Relaxed structures from a DFT study of an adlayer of NH2 on Al-terminated γ-TiAl(110)

They can include metastable forms and reference structures, such as a clean host or a free molecule. Learned potentials proposed many of the starting structures, and made any amorphous part.

A slab (Al48H24N12Ti36), relaxed in rev-vdW-DF2 with the first 48 atoms held:
120
Lattice="12.1905 0 0 -4.0635 11.2331 0 0 0 25" pbc="T T F"
Al 0 1.404 6
Al 4.064 1.404 6
Al 8.127 1.404 6
Al 0 4.212 6
Al 4.064 4.212 6
Al 8.127 4.212 6
Al 0 7.021 6
Al 4.064 7.021 6
Al 8.127 7.021 6
Al 0 9.829 6
Al 4.064 9.829 6
Al 8.127 9.829 6
Ti 2.032 0 7.404
Ti 6.095 0 7.404
Ti 10.159 0 7.404
Ti 2.032 2.808 7.404
Ti 6.095 2.808 7.404
Ti 10.159 2.808 7.404
Ti -2.032 5.617 7.404
Ti 2.032 5.617 7.404
Ti 6.095 5.617 7.404
Ti -2.032 8.425 7.404
Ti 2.032 8.425 7.404
Ti 6.095 8.425 7.404
Al 0 1.404 8.808
Al 4.064 1.404 8.808
Al 8.127 1.404 8.808
Al 0 4.212 8.808
Al 4.064 4.212 8.808
Al 8.127 4.212 8.808
Al 0 7.021 8.808
Al 4.064 7.021 8.808
Al 8.127 7.021 8.808
Al 0 9.829 8.808
Al 4.064 9.829 8.808
Al 8.127 9.829 8.808
Ti 2.032 0 10.212
Ti 6.095 0 10.212
Ti 10.159 0 10.212
Ti 2.032 2.808 10.212
Ti 6.095 2.808 10.212
Ti 10.159 2.808 10.212
Ti -2.032 5.617 10.212
Ti 2.032 5.617 10.212
Ti 6.095 5.617 10.212
Ti -2.032 8.425 10.212
Ti 2.032 8.425 10.212
Ti 6.095 8.425 10.212
Al 0.007 1.428 11.625
Al 4.074 1.412 11.605
Al 8.106 1.384 11.606
Al -0.005 4.201 11.624
Al 4.071 4.244 11.637
Al 8.119 4.196 11.618
Al -0.02 7.003 11.605
Al 8.143 7.021 11.593
Al -0.009 9.829 11.629
Al 4.069 9.81 11.642
Al 8.136 9.836 11.605
Al 4.069 7.036 11.658
Ti 2.049 0.009 12.936
Ti 10.174 0.03 12.932
Ti 2.062 2.844 12.932
Ti 1.993 5.638 12.946
Ti 10.125 2.785 12.985
Ti 10.161 5.552 13.045
Ti 6.151 5.655 12.971
Ti -2.029 8.383 13.011
Ti 1.977 8.414 12.979
Ti 6.165 8.426 12.982
Ti 2.039 11.187 13.043
Ti 6.049 2.829 13.055
Al 8.151 7.029 14.308
Al 3.949 1.3 14.363
Al 8.144 1.469 14.361
Al -0.014 7.116 14.391
Al 8.158 9.741 14.404
Al 4.041 6.987 14.511
Al 0.104 1.328 14.562
Al 8.067 4.213 14.585
N 5.806 4.177 14.748
N 10.53 4.243 14.749
N 2.401 9.884 14.727
Al 3.777 3.964 14.784
Al 0.326 4.409 14.813
Al -0.712 9.83 14.825
Al 4.369 10.027 14.793
H 10.375 3.178 14.925
H 5.823 5.27 14.876
H 2.152 8.851 14.936
H 1.837 10.315 15.482
H 10.087 4.592 15.618
H 6.172 3.925 15.688
N 0.366 2.793 15.942
N 3.73 5.556 15.928
N 4.528 8.407 15.864
N 8.202 11.014 15.896
N 8.368 0.368 16.026
N 3.961 2.392 16.054
N 0.135 5.994 16.055
H 5.493 8.213 16.16
H 1.269 2.63 16.397
H 2.813 5.707 16.356
H 9.242 0.609 16.505
N 8.111 4.193 16.47
H -3.137 10.949 16.47
H 7.392 10.983 16.527
H 4.828 2.361 16.607
H 0.928 6.295 16.63
N -0.136 9.943 16.585
H 7.614 0.354 16.726
H 3.194 2.172 16.699
H -0.343 2.783 16.692
H 4.419 5.565 16.695
H -0.689 5.989 16.672
H 3.931 8.403 16.704
H 8.345 3.378 17.037
H 8.068 5.028 17.056
H -0.17 10.807 17.127
H -0.153 9.146 17.225

A slab (Al48H28N14Ti36), relaxed in rev-vdW-DF2 with the first 48 atoms held:
126
Lattice="12.1905 0 0 -4.0635 11.2331 0 0 0 25" pbc="T T F"
Al 0 1.404 6
Al 4.064 1.404 6
Al 8.127 1.404 6
Al 0 4.212 6
Al 4.064 4.212 6
Al 8.127 4.212 6
Al 0 7.021 6
Al 4.064 7.021 6
Al 8.127 7.021 6
Al 0 9.829 6
Al 4.064 9.829 6
Al 8.127 9.829 6
Ti 2.032 0 7.404
Ti 6.095 0 7.404
Ti 10.159 0 7.404
Ti 2.032 2.808 7.404
Ti 6.095 2.808 7.404
Ti 10.159 2.808 7.404
Ti -2.032 5.617 7.404
Ti 2.032 5.617 7.404
Ti 6.095 5.617 7.404
Ti -2.032 8.425 7.404
Ti 2.032 8.425 7.404
Ti 6.095 8.425 7.404
Al 0 1.404 8.808
Al 4.064 1.404 8.808
Al 8.127 1.404 8.808
Al 0 4.212 8.808
Al 4.064 4.212 8.808
Al 8.127 4.212 8.808
Al 0 7.021 8.808
Al 4.064 7.021 8.808
Al 8.127 7.021 8.808
Al 0 9.829 8.808
Al 4.064 9.829 8.808
Al 8.127 9.829 8.808
Ti 2.032 0 10.212
Ti 6.095 0 10.212
Ti 10.159 0 10.212
Ti 2.032 2.808 10.212
Ti 6.095 2.808 10.212
Ti 10.159 2.808 10.212
Ti -2.032 5.617 10.212
Ti 2.032 5.617 10.212
Ti 6.095 5.617 10.212
Ti -2.032 8.425 10.212
Ti 2.032 8.425 10.212
Ti 6.095 8.425 10.212
Al 4.091 1.418 11.558
Al 8.109 1.395 11.573
Al 4.073 4.235 11.619
Al 8.124 4.24 11.604
Al -0.012 6.983 11.603
Al 4.055 7.016 11.647
Al 8.153 7.047 11.594
Al 0.013 9.8 11.597
Al 4.044 9.797 11.621
Al -0.019 1.383 11.673
Al -0.007 4.166 11.696
Al 8.134 9.885 11.69
Ti 2.1 2.718 12.935
Ti 6.118 2.854 12.911
Ti 1.978 8.373 12.933
Ti 2.007 11.23 12.914
Ti 2.209 0.033 12.999
Ti 10.028 2.765 13.006
Ti 2.043 5.526 13.033
Ti 6.139 5.685 12.952
Ti -1.996 8.464 13.046
Ti 6.137 8.451 12.96
Ti 5.94 11.221 13.034
Ti 10.125 5.579 13.06
Al 4.248 1.359 14.38
Al 7.945 1.508 14.395
Al 8.058 6.973 14.377
Al 0.078 7.089 14.354
Al 0.001 1.448 14.466
Al 4.018 7.038 14.514
Al 4.444 4.139 14.727
Al 7.549 4.239 14.717
Al 0.574 9.842 14.696
N 2.406 4.198 14.784
N 10.288 4.275 14.756
Al 0.023 4.472 14.795
Al 8.116 9.604 14.769
N -2.161 9.793 14.752
N 5.614 9.893 14.758
Al 3.615 10.073 14.784
H 2.271 3.129 14.896
H 10.07 3.215 14.928
H 5.669 8.806 14.872
H -1.922 10.839 14.938
H 9.767 4.635 15.582
H -1.642 9.409 15.568
H 2.225 4.511 15.746
H 5.935 10.193 15.684
N 0.145 2.874 15.921
N 4.494 5.68 15.933
N 3.55 8.463 15.891
N 7.961 11.226 15.861
N 4.453 2.549 15.982
N 7.738 0.395 16.06
N 0.094 6.016 16.075
N 8.029 8.086 16.076
H 2.596 8.286 16.225
H 5.45 5.853 16.263
H 11.18 0.218 16.398
H 5.384 2.465 16.407
H 0.61 0.014 16.536
H 6.826 0.526 16.512
H 0.981 2.701 16.49
N 7.973 4.323 16.543
N 0.152 9.713 16.522
H -0.65 2.856 16.573
H 0.931 6.17 16.649
H 7.178 7.962 16.638
H 3.764 2.534 16.749
H -0.721 6.089 16.699
H 8.831 8.027 16.72
H 4.161 8.48 16.723
H 8.453 0.418 16.8
H 3.89 5.645 16.768
H 8.004 3.502 17.149
H 7.791 5.149 17.115
H 0.295 8.864 17.071
H 0.149 10.517 17.151

A slab (Al48H28N14Ti36), relaxed in rev-vdW-DF2 with the first 48 atoms held:
126
Lattice="12.1905 0 0 -4.0635 11.2331 0 0 0 25" pbc="T T F"
Al 0 1.404 6
Al 4.064 1.404 6
Al 8.127 1.404 6
Al 0 4.212 6
Al 4.064 4.212 6
Al 8.127 4.212 6
Al 0 7.021 6
Al 4.064 7.021 6
Al 8.127 7.021 6
Al 0 9.829 6
Al 4.064 9.829 6
Al 8.127 9.829 6
Ti 2.032 0 7.404
Ti 6.095 0 7.404
Ti 10.159 0 7.404
Ti 2.032 2.808 7.404
Ti 6.095 2.808 7.404
Ti 10.159 2.808 7.404
Ti -2.032 5.617 7.404
Ti 2.032 5.617 7.404
Ti 6.095 5.617 7.404
Ti -2.032 8.425 7.404
Ti 2.032 8.425 7.404
Ti 6.095 8.425 7.404
Al 0 1.404 8.808
Al 4.064 1.404 8.808
Al 8.127 1.404 8.808
Al 0 4.212 8.808
Al 4.064 4.212 8.808
Al 8.127 4.212 8.808
Al 0 7.021 8.808
Al 4.064 7.021 8.808
Al 8.127 7.021 8.808
Al 0 9.829 8.808
Al 4.064 9.829 8.808
Al 8.127 9.829 8.808
Ti 2.032 0 10.212
Ti 6.095 0 10.212
Ti 10.159 0 10.212
Ti 2.032 2.808 10.212
Ti 6.095 2.808 10.212
Ti 10.159 2.808 10.212
Ti -2.032 5.617 10.212
Ti 2.032 5.617 10.212
Ti 6.095 5.617 10.212
Ti -2.032 8.425 10.212
Ti 2.032 8.425 10.212
Ti 6.095 8.425 10.212
Al 4.083 1.414 11.555
Al 8.116 1.408 11.58
Al 4.075 4.224 11.588
Al 8.137 4.247 11.638
Al -0.006 6.993 11.641
Al 4.064 7.037 11.615
Al 8.159 7.036 11.639
Al 0.011 9.791 11.601
Al 4.046 9.822 11.608
Al -0.013 1.392 11.678
Al -0.006 4.173 11.656
Al 8.131 9.869 11.697
Ti 6.066 0.01 12.913
Ti 2.118 2.763 12.922
Ti 6.112 2.831 12.917
Ti 2.056 5.576 12.906
Ti 10.012 0.004 13.03
Ti 10.058 2.788 13.004
Ti 6.068 5.641 12.952
Ti 2.003 8.429 12.951
Ti 6.088 8.472 12.963
Ti -1.883 11.228 12.957
Ti -1.987 5.593 13.091
Ti -1.991 8.421 13.076
Al 4.167 1.351 14.359
Al 7.965 1.519 14.401
Al 7.787 6.963 14.393
Al 0.064 1.377 14.45
Al 3.926 7.038 14.525
Al 4.064 4.079 14.556
Al 0.459 7.052 14.587
Al 7.507 4.217 14.746
Al 8.08 9.591 14.745
N -2.198 9.814 14.726
Al 0.61 9.87 14.706
N 10.625 4.227 14.779
Al 0.433 4.343 14.811
N 5.551 9.924 14.75
Al 3.579 10.057 14.825
H 10.472 3.167 14.919
N -1.474 7.133 14.912
H 5.66 8.844 14.876
H -2.039 10.89 14.859
H -1.86 6.269 15.318
H 10.025 4.502 15.59
H -1.686 7.819 15.642
H -1.65 9.563 15.584
H 5.915 10.247 15.652
N 4.251 5.574 15.832
N 4.242 2.55 15.928
N 0.495 2.727 15.891
N 7.923 11.178 15.874
N 3.569 8.451 15.957
N 7.708 0.401 16.057
N 7.99 8.052 16.073
H 1.428 2.483 16.236
H 5.209 5.597 16.211
N 0.645 5.831 16.17
H 11.136 0.234 16.37
H 5.154 2.607 16.401
H 2.642 8.253 16.351
H 6.794 0.593 16.484
N 8.135 4.342 16.512
N 0.036 9.761 16.511
H 3.614 5.539 16.64
H 1.581 5.78 16.579
H 7.123 7.967 16.616
H -3.516 11.187 16.577
H 3.519 2.504 16.658
H -0.145 2.741 16.699
H 4.233 8.456 16.747
H 8.409 0.417 16.811
H 8.761 7.963 16.751
H -0.028 5.877 16.948
H 8.194 3.521 17.12
H 7.93 5.158 17.093
H 0.359 9.002 17.115
H -0.026 10.609 17.082

A slab (Al48H28N14Ti36), relaxed in rev-vdW-DF2 with the first 48 atoms held:
126
Lattice="12.1905 0 0 -4.0635 11.2331 0 0 0 25" pbc="T T F"
Al 0 1.404 6
Al 4.064 1.404 6
Al 8.127 1.404 6
Al 0 4.212 6
Al 4.064 4.212 6
Al 8.127 4.212 6
Al 0 7.021 6
Al 4.064 7.021 6
Al 8.127 7.021 6
Al 0 9.829 6
Al 4.064 9.829 6
Al 8.127 9.829 6
Ti 2.032 0 7.404
Ti 6.095 0 7.404
Ti 10.159 0 7.404
Ti 2.032 2.808 7.404
Ti 6.095 2.808 7.404
Ti 10.159 2.808 7.404
Ti -2.032 5.617 7.404
Ti 2.032 5.617 7.404
Ti 6.095 5.617 7.404
Ti -2.032 8.425 7.404
Ti 2.032 8.425 7.404
Ti 6.095 8.425 7.404
Al 0 1.404 8.808
Al 4.064 1.404 8.808
Al 8.127 1.404 8.808
Al 0 4.212 8.808
Al 4.064 4.212 8.808
Al 8.127 4.212 8.808
Al 0 7.021 8.808
Al 4.064 7.021 8.808
Al 8.127 7.021 8.808
Al 0 9.829 8.808
Al 4.064 9.829 8.808
Al 8.127 9.829 8.808
Ti 2.032 0 10.212
Ti 6.095 0 10.212
Ti 10.159 0 10.212
Ti 2.032 2.808 10.212
Ti 6.095 2.808 10.212
Ti 10.159 2.808 10.212
Ti -2.032 5.617 10.212
Ti 2.032 5.617 10.212
Ti 6.095 5.617 10.212
Ti -2.032 8.425 10.212
Ti 2.032 8.425 10.212
Ti 6.095 8.425 10.212
Al 4.087 1.438 11.574
Al 8.112 1.403 11.588
Al -0.017 4.166 11.638
Al 4.07 4.247 11.62
Al 8.136 4.231 11.622
Al -0.016 7.006 11.587
Al 4.061 7.019 11.64
Al 8.158 7.036 11.597
Al 0.013 9.828 11.593
Al 4.049 9.806 11.629
Al -0.014 1.377 11.669
Al 8.121 9.858 11.685
Ti 6.075 0.047 12.943
Ti 2.089 2.785 12.934
Ti 1.981 5.583 12.906
Ti 1.982 8.424 12.917
Ti 2.151 0.018 12.973
Ti 10.093 2.734 12.997
Ti 6.073 2.907 13.027
Ti 6.144 5.687 13.004
Ti 6.116 8.389 12.975
Ti -1.988 8.469 13.036
Ti 5.976 11.181 13.033
Ti -1.986 5.587 13.053
Al 0.116 7.103 14.346
Al 4.121 1.338 14.374
Al 8.027 1.481 14.376
Al 8.168 6.983 14.372
Al 0.07 1.441 14.481
Al 8.172 4.24 14.582
Al 3.805 7.018 14.555
N 5.731 4.229 14.748
N 10.453 4.24 14.747
Al 8.089 9.645 14.747
N -2.182 9.785 14.727
Al 0.576 9.85 14.698
Al 3.745 3.989 14.794
Al 0.287 4.458 14.764
N 5.651 9.822 14.786
Al 3.64 10.07 14.787
H 10.411 3.147 14.891
H 5.834 5.295 14.937
H 5.652 8.746 14.912
H -1.931 10.842 14.893
H 6.174 3.89 15.622
H -1.669 9.418 15.553
H 10.093 4.51 15.682
H 5.949 10.118 15.723
N 12.017 0.007 15.884
N 0.363 2.878 15.914
N 3.528 8.485 15.933
N 3.657 5.558 15.961
N 8.029 8.113 16.041
N 7.803 0.401 16.056
N 3.964 2.41 16.066
N 0.106 6.039 16.05
H 1.287 2.74 16.332
H 2.577 8.393 16.312
H 11.163 0.253 16.398
H 2.754 5.665 16.432
H 6.89 0.576 16.491
N 8.113 4.219 16.471
N 0.145 9.727 16.52
H 0.586 0.005 16.58
H 3.173 2.109 16.644
H -0.762 6.067 16.603
H 7.17 7.925 16.57
H 4.781 2.463 16.691
H -0.319 2.865 16.688
H 4.377 5.595 16.699
H 0.873 6.242 16.702
H 8.811 8.102 16.71
H 4.171 8.471 16.74
H 8.509 0.409 16.805
H 8.238 3.388 17.05
H 7.941 5.032 17.063
H 0.215 8.864 17.061
H 0.175 10.524 17.159

A slab (Al48H28N14Ti36), relaxed in rev-vdW-DF2 with the first 48 atoms held:
126
Lattice="12.1905 0 0 -4.0635 11.2331 0 0 0 25" pbc="T T F"
Al 0 1.404 6
Al 4.064 1.404 6
Al 8.127 1.404 6
Al 0 4.212 6
Al 4.064 4.212 6
Al 8.127 4.212 6
Al 0 7.021 6
Al 4.064 7.021 6
Al 8.127 7.021 6
Al 0 9.829 6
Al 4.064 9.829 6
Al 8.127 9.829 6
Ti 2.032 0 7.404
Ti 6.095 0 7.404
Ti 10.159 0 7.404
Ti 2.032 2.808 7.404
Ti 6.095 2.808 7.404
Ti 10.159 2.808 7.404
Ti -2.032 5.617 7.404
Ti 2.032 5.617 7.404
Ti 6.095 5.617 7.404
Ti -2.032 8.425 7.404
Ti 2.032 8.425 7.404
Ti 6.095 8.425 7.404
Al 0 1.404 8.808
Al 4.064 1.404 8.808
Al 8.127 1.404 8.808
Al 0 4.212 8.808
Al 4.064 4.212 8.808
Al 8.127 4.212 8.808
Al 0 7.021 8.808
Al 4.064 7.021 8.808
Al 8.127 7.021 8.808
Al 0 9.829 8.808
Al 4.064 9.829 8.808
Al 8.127 9.829 8.808
Ti 2.032 0 10.212
Ti 6.095 0 10.212
Ti 10.159 0 10.212
Ti 2.032 2.808 10.212
Ti 6.095 2.808 10.212
Ti 10.159 2.808 10.212
Ti -2.032 5.617 10.212
Ti 2.032 5.617 10.212
Ti 6.095 5.617 10.212
Ti -2.032 8.425 10.212
Ti 2.032 8.425 10.212
Ti 6.095 8.425 10.212
Al 0.004 1.403 11.636
Al 4.068 1.43 11.578
Al 8.111 1.394 11.59
Al -0.001 4.195 11.633
Al 4.067 4.239 11.63
Al 8.127 4.212 11.616
Al -0.006 7.022 11.603
Al 4.061 7.032 11.641
Al 8.142 7.026 11.593
Al -0.003 9.814 11.612
Al 4.061 9.828 11.626
Al 8.133 9.846 11.629
Ti 2.067 2.81 12.935
Ti 2.007 5.631 12.936
Ti 6.12 8.418 12.944
Ti 6.079 11.227 12.926
Ti 2.078 0.025 12.969
Ti 6.04 0.049 12.964
Ti 6.063 2.839 13.041
Ti 10.126 2.768 12.976
Ti -2.002 5.588 13.038
Ti 6.123 5.637 12.985
Ti -2.077 8.442 13.039
Ti 2.067 8.487 13.046
Al 8.15 1.435 14.335
Al 0.046 7.078 14.342
Al 4.023 1.335 14.37
Al 8.101 6.949 14.361
Al 0.006 1.395 14.514
Al 8.132 4.195 14.572
Al 4.042 7 14.552
Al -0.03 9.787 14.572
N 5.767 4.148 14.745
N 10.485 4.26 14.729
N -2.341 9.771 14.727
N 2.39 9.848 14.734
Al 3.757 3.982 14.788
Al 0.306 4.434 14.771
Al 7.832 9.599 14.775
Al 4.391 9.911 14.772
H 10.403 3.168 14.877
H 5.859 5.237 14.895
H -2.266 10.868 14.862
H 2.138 10.905 14.898
H 10.09 4.545 15.645
H 2.01 9.487 15.625
H 6.171 3.856 15.655
H -1.963 9.508 15.658
N 0.355 2.839 15.912
N 7.81 11.189 15.924
N 8.305 0.311 15.991
N 3.709 5.545 15.956
N 0.115 6.008 16.048
N 4.391 8.389 15.998
N 3.944 2.396 16.064
N 8.016 8.027 16.055
H 1.275 2.675 16.332
H 10.97 0.115 16.376
H 2.79 5.71 16.375
H 9.124 0.58 16.544
N 8.133 4.199 16.461
H 5.287 8.195 16.454
N -0.024 9.744 16.461
H 7.507 0.285 16.642
H -0.726 6.006 16.643
H 3.158 2.141 16.671
H 4.784 2.404 16.659
H -0.326 2.846 16.687
H 4.391 5.536 16.73
H 0.903 6.26 16.652
H 7.223 7.789 16.658
H 8.854 8.027 16.653
H 3.681 8.416 16.744
H -3.677 11.176 16.678
H 8.275 3.377 17.049
H 7.991 5.023 17.047
H 0.047 8.892 17.019
H 0.055 10.562 17.066

A slab (Al48H36N18Ti36), relaxed in rev-vdW-DF2 with the first 48 atoms held:
138
Lattice="12.1905 0 0 -4.0635 11.2331 0 0 0 25" pbc="T T F"
Al 0 1.404 6
Al 4.064 1.404 6
Al 8.127 1.404 6
Al 0 4.212 6
Al 4.064 4.212 6
Al 8.127 4.212 6
Al 0 7.021 6
Al 4.064 7.021 6
Al 8.127 7.021 6
Al 0 9.829 6
Al 4.064 9.829 6
Al 8.127 9.829 6
Ti 2.032 0 7.404
Ti 6.095 0 7.404
Ti 10.159 0 7.404
Ti 2.032 2.808 7.404
Ti 6.095 2.808 7.404
Ti 10.159 2.808 7.404
Ti -2.032 5.617 7.404
Ti 2.032 5.617 7.404
Ti 6.095 5.617 7.404
Ti -2.032 8.425 7.404
Ti 2.032 8.425 7.404
Ti 6.095 8.425 7.404
Al 0 1.404 8.808
Al 4.064 1.404 8.808
Al 8.127 1.404 8.808
Al 0 4.212 8.808
Al 4.064 4.212 8.808
Al 8.127 4.212 8.808
Al 0 7.021 8.808
Al 4.064 7.021 8.808
Al 8.127 7.021 8.808
Al 0 9.829 8.808
Al 4.064 9.829 8.808
Al 8.127 9.829 8.808
Ti 2.032 0 10.212
Ti 6.095 0 10.212
Ti 10.159 0 10.212
Ti 2.032 2.808 10.212
Ti 6.095 2.808 10.212
Ti 10.159 2.808 10.212
Ti -2.032 5.617 10.212
Ti 2.032 5.617 10.212
Ti 6.095 5.617 10.212
Ti -2.032 8.425 10.212
Ti 2.032 8.425 10.212
Ti 6.095 8.425 10.212
Al -0.019 6.99 11.547
Al 0.063 1.391 11.616
Al 4.043 1.435 11.582
Al 8.099 1.402 11.629
Al 0.011 4.171 11.587
Al 4.078 4.268 11.607
Al -0.016 9.844 11.562
Al 8.133 4.2 11.698
Al 8.127 7.017 11.68
Al 4.05 7.056 11.686
Al 4.037 9.841 11.676
Al 8.167 9.755 11.656
Ti 1.927 5.61 12.907
Ti 1.855 8.427 12.908
Ti 5.968 0.025 12.97
Ti 6 2.832 12.965
Ti 10.259 2.758 13.005
Ti 2.116 2.882 13.011
Ti -1.923 5.551 12.983
Ti 6.101 5.731 13.05
Ti -1.905 8.347 12.971
Ti -1.956 11.195 12.955
Ti 6.274 11.175 12.985
Ti 6.051 8.465 13.106
H 8.521 1.286 14.334
N 9.556 1.333 14.437
Al 0.059 1.489 14.389
Al 4.166 1.474 14.45
Al 4.374 4.25 14.519
Al 0.276 6.994 14.538
Al 7.97 4.074 14.607
Al 0.428 9.858 14.63
Al -0.462 4.142 14.719
N 2.428 4.349 14.653
N -2.303 7.037 14.671
N -2.204 9.939 14.713
H 2.109 5.379 14.832
H -2.026 5.956 14.82
Al 7.929 7.048 14.779
Al 3.428 9.635 14.839
Al 8.055 10.077 14.779
H -2.107 8.911 14.878
N 5.361 9.727 14.878
N 2.113 1.579 14.993
H 5.479 10.767 14.956
H 2.6 7.357 15.204
H 9.799 1.533 15.408
H 2.119 0.678 15.477
Al 6.556 1.306 15.456
H 1.952 3.97 15.497
Al 4.987 6.811 15.628
H -1.864 7.296 15.585
H -1.661 10.209 15.565
N 3.351 7.857 15.733
H 2.044 2.254 15.771
H 5.686 9.366 15.789
N 8.045 5.521 16.022
N 7.947 8.592 16.017
N 11.979 0.416 16.084
N 7.719 2.714 16.15
N 4.852 1.677 16.385
N 4.499 4.984 16.367
N -0.131 6.979 16.425
N 3.077 10.882 16.357
H 11.04 0.429 16.496
N 0.223 3.84 16.472
N 0.071 9.899 16.502
H 8.619 2.436 16.564
H 8.896 5.491 16.603
H 7.097 8.527 16.614
H 4.719 2.636 16.726
H 7.257 5.427 16.671
H 2.984 7.966 16.692
H 8.747 8.587 16.665
H -0.458 6.106 16.847
H 2.234 10.5 16.825
H 0.436 0.474 16.885
H 7.233 3.205 16.911
H -0.306 9.045 16.927
H -0.124 3.024 16.979
H 5.279 4.721 16.98
H 3.659 4.996 16.963
H 0.594 7.351 17.044
H -0.22 10.696 17.069
H 3.816 10.963 17.07
H 4.626 1.055 17.17
H 0.491 4.55 17.157
N 5.644 7.607 17.255
H 6.368 7.142 17.809
H 4.895 7.831 17.917

A slab (Al48H36N18Ti36), relaxed in rev-vdW-DF2 with the first 48 atoms held:
138
Lattice="12.1905 0 0 -4.0635 11.2331 0 0 0 25" pbc="T T F"
Al 0 1.404 6
Al 4.064 1.404 6
Al 8.127 1.404 6
Al 0 4.212 6
Al 4.064 4.212 6
Al 8.127 4.212 6
Al 0 7.021 6
Al 4.064 7.021 6
Al 8.127 7.021 6
Al 0 9.829 6
Al 4.064 9.829 6
Al 8.127 9.829 6
Ti 2.032 0 7.404
Ti 6.095 0 7.404
Ti 10.159 0 7.404
Ti 2.032 2.808 7.404
Ti 6.095 2.808 7.404
Ti 10.159 2.808 7.404
Ti -2.032 5.617 7.404
Ti 2.032 5.617 7.404
Ti 6.095 5.617 7.404
Ti -2.032 8.425 7.404
Ti 2.032 8.425 7.404
Ti 6.095 8.425 7.404
Al 0 1.404 8.808
Al 4.064 1.404 8.808
Al 8.127 1.404 8.808
Al 0 4.212 8.808
Al 4.064 4.212 8.808
Al 8.127 4.212 8.808
Al 0 7.021 8.808
Al 4.064 7.021 8.808
Al 8.127 7.021 8.808
Al 0 9.829 8.808
Al 4.064 9.829 8.808
Al 8.127 9.829 8.808
Ti 2.032 0 10.212
Ti 6.095 0 10.212
Ti 10.159 0 10.212
Ti 2.032 2.808 10.212
Ti 6.095 2.808 10.212
Ti 10.159 2.808 10.212
Ti -2.032 5.617 10.212
Ti 2.032 5.617 10.212
Ti 6.095 5.617 10.212
Ti -2.032 8.425 10.212
Ti 2.032 8.425 10.212
Ti 6.095 8.425 10.212
Al -0.018 6.99 11.547
Al 0.06 1.389 11.617
Al 4.044 1.434 11.582
Al 8.1 1.402 11.629
Al 0.01 4.17 11.586
Al 4.078 4.267 11.607
Al -0.015 9.843 11.562
Al 8.133 4.201 11.697
Al 8.126 7.017 11.68
Al 4.05 7.055 11.687
Al 4.037 9.839 11.674
Al 8.163 9.757 11.658
Ti 1.926 5.608 12.907
Ti 1.855 8.425 12.909
Ti 5.972 0.023 12.971
Ti 6.002 2.831 12.965
Ti 10.253 2.758 13.007
Ti 2.116 2.881 13.011
Ti -1.921 5.551 12.981
Ti 6.099 5.729 13.05
Ti -1.907 8.345 12.97
Ti -1.955 11.195 12.956
Ti 6.255 11.178 12.981
Ti 6.052 8.465 13.109
H 8.531 1.289 14.343
N 9.565 1.334 14.447
Al 0.06 1.487 14.383
Al 4.167 1.472 14.45
Al 4.373 4.248 14.52
Al 0.277 6.993 14.539
Al 7.968 4.071 14.608
Al 0.43 9.856 14.63
Al -0.462 4.14 14.717
N 2.427 4.345 14.653
N -2.302 7.034 14.671
N -2.209 9.938 14.707
H 2.107 5.375 14.831
H -2.027 5.952 14.819
Al 7.93 7.045 14.779
Al 3.432 9.631 14.84
Al 8.05 10.061 14.767
H -2.098 8.91 14.873
N 5.367 9.725 14.888
N 2.11 1.576 14.992
H 5.485 10.763 14.97
H 2.6 7.354 15.205
H 9.808 1.532 15.419
H 2.119 0.677 15.479
Al 6.555 1.299 15.46
H 1.952 3.967 15.498
Al 4.989 6.807 15.629
H -1.865 7.292 15.586
H -1.67 10.21 15.561
N 3.353 7.853 15.733
H 2.042 2.254 15.77
H 5.686 9.359 15.8
N 8.045 5.517 16.021
N 7.951 8.587 16.02
N 11.971 0.404 16.065
N 7.715 2.709 16.152
N 4.849 1.671 16.385
N 4.498 4.981 16.369
N -0.13 6.975 16.426
N 3.077 10.876 16.36
H 11.034 0.418 16.483
N 0.221 3.834 16.471
N 0.065 9.896 16.501
H 8.614 2.433 16.569
H 8.896 5.487 16.602
H 7.102 8.525 16.618
H 4.715 2.629 16.729
H 7.258 5.425 16.671
H 2.987 7.965 16.692
H 8.752 8.585 16.666
H -0.456 6.102 16.847
H 2.234 10.492 16.826
H 0.431 0.454 16.864
H 7.227 3.201 16.912
H -0.309 9.04 16.923
H -0.126 3.014 16.974
H 5.276 4.717 16.982
H 3.657 4.992 16.964
H 0.595 7.347 17.046
H -0.233 10.69 17.068
H 3.814 10.956 17.074
H 4.622 1.046 17.166
H 0.486 4.54 17.16
N 5.645 7.604 17.255
H 6.368 7.138 17.81
H 4.896 7.826 17.919
